Relaxed surfaces of ZrPtGa (P-62c)

Miller indices refer to the conventional cell with roughly a = 7.1 Å, c = 7.1 Å. A slab's termination, or an adsorbate's site, needn't be the most stable one. Unless it was free, the lattice is the bulk crystal's, which may come from another functional.

A (11-22) slab (18 Ga, 18 Pt and 18 Zr atoms), relaxed in RPBE with the first 18 atoms held:
54
Lattice="10.2077 0 0 0 12.5589 0 0 0 21.5405" pbc="T T F"
Ga 1.152 0 10.14
Pt 3.793 0 10.052
Ga 6.256 6.279 10.14
Pt 8.897 6.279 10.052
Ga 5.745 1.678 10.646
Ga 0.642 4.601 10.646
Zr 3.265 6.417 10.575
Ga 0.642 7.958 10.646
Ga 5.745 10.881 10.646
Zr 8.369 12.422 10.575
Zr 7.958 8.844 10.982
Zr 2.854 9.994 10.982
Zr 2.685 2.427 11.15
Zr 7.789 3.852 11.15
Pt 10.001 2.093 11.167
Pt 4.898 4.186 11.167
Pt 5.217 8.373 11.489
Pt 0.113 10.466 11.489
Ga 8.96 0.032 7.65
Ga 3.856 6.248 7.65
Pt 1.312 0.009 7.669
Pt 6.416 6.27 7.669
Ga 8.35 8.028 7.826
Ga 3.247 10.811 7.826
Ga 3.263 1.765 7.895
Ga 8.367 4.515 7.895
Zr 5.767 0.052 8.181
Zr 0.663 6.227 8.181
Zr 0.311 2.586 8.46
Zr 5.415 3.694 8.46
Zr 5.307 8.795 8.564
Zr 0.203 10.043 8.564
Pt 2.492 8.347 8.682
Pt 7.596 10.491 8.682
Pt 7.717 2.064 8.88
Pt 2.613 4.216 8.88
Pt 6.391 0.003 12.619
Pt 1.288 6.276 12.619
Ga 3.826 0.025 13.019
Zr 0.876 0.106 12.996
Zr 5.979 6.174 12.996
Ga 8.93 6.254 13.019
Ga 8.405 1.448 13.432
Zr 5.365 2.611 13.378
Zr 0.261 3.669 13.378
Ga 3.301 4.831 13.432
Ga 3.306 7.79 13.415
Ga 8.41 11.049 13.415
Zr 0.261 8.721 13.512
Zr 5.365 10.118 13.512
Pt 7.652 8.481 13.595
Pt 2.549 10.357 13.595
Pt 2.586 2.256 13.793
Pt 7.69 4.023 13.793

A (11-22) slab (18 Ga, 18 Pt and 18 Zr atoms), relaxed in RPBE with the first 28 atoms held:
54
Lattice="10.2077 0 0 0 12.5589 0 0 0 21.5405" pbc="T T F"
Pt 1.312 0.009 6.419
Ga 8.96 0.032 6.4
Ga 3.856 6.248 6.4
Pt 6.416 6.27 6.419
Ga 3.263 1.765 6.645
Ga 8.367 4.515 6.645
Ga 8.35 8.028 6.576
Ga 3.247 10.811 6.576
Zr 5.767 0.052 6.931
Zr 0.663 6.227 6.931
Zr 0.311 2.586 7.21
Zr 5.415 3.694 7.21
Zr 5.307 8.795 7.314
Zr 0.203 10.043 7.314
Pt 2.492 8.347 7.432
Pt 7.596 10.491 7.432
Pt 7.717 2.064 7.63
Pt 2.613 4.216 7.63
Pt 3.793 0 8.802
Pt 8.897 6.279 8.802
Ga 1.152 0 8.89
Ga 6.256 6.279 8.89
Zr 3.265 6.417 9.325
Zr 8.369 12.422 9.325
Ga 5.745 1.678 9.396
Ga 0.642 4.601 9.396
Ga 0.642 7.958 9.396
Ga 5.745 10.881 9.396
Zr 7.93 8.776 9.747
Zr 2.826 10.062 9.747
Zr 2.742 2.437 9.808
Zr 7.845 3.843 9.808
Pt 10.039 2.095 9.881
Pt 4.935 4.184 9.881
Pt 5.123 8.39 10.108
Pt 0.019 10.448 10.108
Pt 1.306 6.281 11.364
Pt 6.41 12.558 11.364
Zr 0.889 0.076 11.716
Zr 5.993 6.204 11.716
Ga 3.853 0.022 11.768
Ga 8.957 6.257 11.768
Ga 8.42 1.468 12.138
Zr 5.383 2.62 12.111
Zr 0.279 3.66 12.111
Ga 3.316 4.812 12.138
Ga 3.317 7.787 12.159
Zr 0.264 8.771 12.214
Zr 5.368 10.067 12.214
Ga 8.42 11.052 12.159
Pt 7.668 8.48 12.37
Pt 2.564 10.358 12.37
Pt 2.599 2.241 12.473
Pt 7.703 4.039 12.473

A (11-22) slab (18 Ga, 18 Pt and 18 Zr atoms), relaxed in RPBE with the first 26 atoms held:
54
Lattice="10.2077 0 0 0 12.5589 0 0 0 21.5405" pbc="T T F"
Pt 2.586 2.256 6.498
Pt 7.69 4.023 6.498
Pt 7.652 8.481 6.695
Pt 2.549 10.357 6.695
Zr 0.261 8.721 6.778
Zr 5.365 10.118 6.778
Ga 8.405 1.448 6.858
Zr 5.365 2.611 6.912
Zr 0.261 3.669 6.912
Ga 3.301 4.831 6.858
Ga 3.306 7.79 6.875
Ga 8.41 11.049 6.875
Ga 3.826 0.025 7.272
Zr 0.876 0.106 7.294
Zr 5.979 6.174 7.294
Ga 8.93 6.254 7.272
Pt 6.391 0.003 7.671
Pt 1.288 6.276 7.671
Pt 5.217 8.373 8.802
Pt 0.113 10.466 8.802
Pt 10.001 2.093 9.124
Zr 2.685 2.427 9.141
Zr 7.789 3.852 9.141
Pt 4.898 4.186 9.124
Zr 7.958 8.844 9.308
Zr 2.854 9.994 9.308
Ga 5.733 1.663 9.645
Ga 0.629 4.617 9.645
Zr 3.261 6.369 9.599
Ga 0.642 7.947 9.632
Ga 5.746 10.891 9.632
Zr 8.364 12.469 9.599
Pt 8.861 6.289 10.088
Pt 3.757 12.549 10.088
Ga 6.281 6.291 10.152
Ga 1.177 12.548 10.152
Pt 7.718 2.073 11.384
Pt 2.614 4.207 11.384
Pt 2.502 8.345 11.562
Pt 7.606 10.493 11.562
Zr 5.317 8.798 11.716
Zr 0.213 10.041 11.716
Zr 0.318 2.589 11.825
Zr 5.422 3.691 11.825
Zr 5.751 0.027 12.051
Zr 0.647 6.252 12.051
Ga 3.278 1.729 12.333
Ga 8.381 4.551 12.333
Ga 8.368 8.01 12.425
Ga 3.264 10.828 12.425
Pt 1.3 -0.001 12.624
Ga 8.941 0.034 12.581
Ga 3.837 6.245 12.581
Pt 6.404 6.28 12.624

A (11-22) slab with C added as an adsorbate (1 C, 18 Ga, 18 Pt and 18 Zr atoms), relaxed in RPBE with the first 28 atoms held:
55
Lattice="10.2077 0 0 0 12.5589 0 0 0 21.5405" pbc="T T F"
Pt 1.312 0.009 6.419
Ga 8.96 0.032 6.4
Ga 3.856 6.248 6.4
Pt 6.416 6.27 6.419
Ga 3.263 1.765 6.645
Ga 8.367 4.515 6.645
Ga 8.35 8.028 6.576
Ga 3.247 10.811 6.576
Zr 5.767 0.052 6.931
Zr 0.663 6.227 6.931
Zr 0.311 2.586 7.21
Zr 5.415 3.694 7.21
Zr 5.307 8.795 7.314
Zr 0.203 10.043 7.314
Pt 2.492 8.347 7.432
Pt 7.596 10.491 7.432
Pt 7.717 2.064 7.63
Pt 2.613 4.216 7.63
Pt 3.793 0 8.802
Pt 8.897 6.279 8.802
Ga 1.152 0 8.89
Ga 6.256 6.279 8.89
Zr 3.265 6.417 9.325
Zr 8.369 12.422 9.325
Ga 5.745 1.678 9.396
Ga 0.642 4.601 9.396
Ga 0.642 7.958 9.396
Ga 5.745 10.881 9.396
Zr 7.974 8.785 9.719
Zr 2.838 10.052 9.715
Zr 2.725 2.435 9.799
Zr 7.841 3.834 9.807
Pt 4.91 4.163 9.842
Pt 10.026 2.102 9.867
Pt 5.155 8.406 10.124
Pt 0.063 10.466 10.136
Pt 6.422 0.027 11.355
Pt 1.368 6.295 11.404
Zr 0.837 0.142 11.728
Ga 3.811 0.069 11.678
Ga 8.963 6.262 11.726
Zr 5.982 6.058 11.766
Zr 5.38 2.611 12.103
Zr 0.3 3.675 12.11
Ga 3.303 4.749 12.127
Ga 8.358 10.972 12.09
Ga 8.436 1.451 12.194
Zr 0.213 8.75 12.227
Ga 3.296 7.895 12.27
Pt 7.615 8.446 12.32
Zr 5.265 10.175 12.348
Pt 2.459 10.432 12.3
C 5.398 8.017 12.428
Pt 2.581 2.237 12.484
Pt 7.748 3.99 12.5

A (11-22) slab with C added as an adsorbate (1 C, 18 Ga, 18 Pt and 18 Zr atoms), relaxed in RPBE with the first 26 atoms held:
55
Lattice="10.2077 0 0 0 12.5589 0 0 0 21.5405" pbc="T T F"
Pt 2.586 2.256 6.498
Pt 7.69 4.023 6.498
Pt 7.652 8.481 6.695
Pt 2.549 10.357 6.695
Zr 0.261 8.721 6.778
Zr 5.365 10.118 6.778
Ga 8.405 1.448 6.858
Zr 5.365 2.611 6.912
Zr 0.261 3.669 6.912
Ga 3.301 4.831 6.858
Ga 3.306 7.79 6.875
Ga 8.41 11.049 6.875
Ga 3.826 0.025 7.272
Zr 0.876 0.106 7.294
Zr 5.979 6.174 7.294
Ga 8.93 6.254 7.272
Pt 6.391 0.003 7.671
Pt 1.288 6.276 7.671
Pt 5.217 8.373 8.802
Pt 0.113 10.466 8.802
Pt 10.001 2.093 9.124
Zr 2.685 2.427 9.141
Zr 7.789 3.852 9.141
Pt 4.898 4.186 9.124
Zr 7.958 8.844 9.308
Zr 2.854 9.994 9.308
Ga 0.635 4.609 9.638
Zr 3.263 6.37 9.57
Ga 0.639 7.941 9.623
Zr 8.342 12.469 9.617
Ga 5.739 1.64 9.67
Ga 5.74 10.876 9.654
Ga 1.156 0.01 10.146
Pt 8.861 6.276 10.07
Pt 3.727 12.545 10.082
Ga 6.276 6.323 10.178
Pt 7.744 2.098 11.37
Pt 2.632 4.216 11.368
Pt 2.532 8.313 11.514
Pt 7.733 10.485 11.526
Zr 0.259 10.045 11.698
Zr 0.338 2.604 11.818
Zr 5.444 3.66 11.81
Zr 0.658 6.239 12.035
Zr 5.324 8.928 11.958
Zr 5.619 12.407 12.187
Ga 3.247 1.728 12.258
Ga 8.417 4.557 12.353
Ga 8.414 7.966 12.39
Ga 3.889 6.216 12.543
Ga 8.948 0.094 12.559
Pt 1.285 12.547 12.622
Pt 6.439 6.241 12.654
Ga 3.032 10.666 12.733
C 5.009 10.659 13.106
